Relaxed crystal structures

YCu4Fe3O12 (Im-3), relaxed in r2SCAN:
{"group": "Im-3", "cell": {"a": 7.296}, "sites": [["Y", "2a", 0, 0, 0], ["Fe", "6b", 0, 0.5, 0.5], ["Cu", "8c", 0.25, 0.25, 0.25], ["O", "24g", 0, 0.1689, 0.3134]]}

NaCu3Mg4O12 (Im-3), relaxed in r2SCAN:
{"group": "Im-3", "cell": {"a": 7.512}, "sites": [["Na", "2a", 0, 0, 0], ["Cu", "6b", 0, 0.5, 0.5], ["Mg", "8c", 0.25, 0.25, 0.25], ["O", "24g", 0, 0.152, 0.3166]]}
